Relaxed crystal structures

Lu2PdP2 (P63/mmc), relaxed in r2SCAN:
{"group": "P6_3/mmc", "cell": {"a": 4.05, "c": 13.609}, "sites": [["Lu", "4f", "1/3", "2/3", 0.1129], ["P", "2a", 0, 0, 0], ["P", "2d", "1/3", "2/3", 0.75], ["Pd", "2b", 0, 0, 0.25]]}

Lu2PdN2 (I4/mmm), relaxed in r2SCAN:
{"group": "I4/mmm", "cell": {"a": 3.324, "c": 12.702}, "sites": [["Pd", "2a", 0, 0, 0], ["N", "4e", 0, 0, 0.1661], ["Lu", "4e", 0, 0, 0.3428]]}

Lu2PdN2 (P4/nmm), relaxed in r2SCAN:
{"group": "P4/nmm", "origin": 2, "cell": {"a": 3.321, "c": 12.579}, "sites": [["Pd", "2c", 0.25, 0.25, 0.0595], ["N", "2c", 0.25, 0.25, 0.2271], ["Lu", "2c", 0.25, 0.25, 0.4066], ["N", "2c", 0.25, 0.25, 0.5948], ["Lu", "2c", 0.25, 0.25, 0.7835]]}

LuPdN (P4/mmm), relaxed in PBE:
{"group": "P4/mmm", "cell": {"a": 3.292, "c": 4.199}, "sites": [["N", "1a", 0, 0, 0], ["Pd", "1b", 0, 0, 0.5], ["Lu", "1c", 0.5, 0.5, 0]]}

LuPdP (P-62m), relaxed in r2SCAN:
{"group": "P-62m", "cell": {"a": 6.779, "c": 3.859}, "sites": [["Lu", "3g", 0.5973, 0, 0.5], ["Pd", "3f", 0.2651, 0, 0], ["P", "2c", "1/3", "2/3", 0], ["P", "1b", 0, 0, 0.5]]}

Lu3Pd2PtP3 (Amm2), relaxed in r2SCAN:
{"group": "Amm2", "cell": {"a": 3.873, "b": 11.728, "c": 6.761}, "sites": [["Pt", "2a", 0, 0, 0.265], ["Pd", "4d", 0, 0.1332, 0.8608], ["Lu", "2b", 0.5, 0, 0.5918], ["Lu", "4e", 0.5, 0.2993, 0.6959], ["P", "4d", 0, 0.3337, -0.0061], ["P", "2b", 0.5, 0, -0.0038]]}

LuPtP (P-62m), relaxed in r2SCAN:
{"group": "P-62m", "cell": {"a": 6.759, "c": 3.893}, "sites": [["Lu", "3g", 0.5999, 0, 0.5], ["Pt", "3f", 0.2753, 0, 0], ["P", "2c", "1/3", "2/3", 0], ["P", "1b", 0, 0, 0.5]]}

Lu3BiPd2N3 (P4/mmm), relaxed in PBE:
{"group": "P4/mmm", "cell": {"a": 3.413, "c": 11.969}, "sites": [["Bi", "1c", 0.5, 0.5, 0], ["Pd", "2g", 0, 0, 0.1316], ["N", "2g", 0, 0, 0.3112], ["Lu", "2h", 0.5, 0.5, 0.3044], ["Lu", "1b", 0, 0, 0.5], ["N", "1d", 0.5, 0.5, 0.5]]}
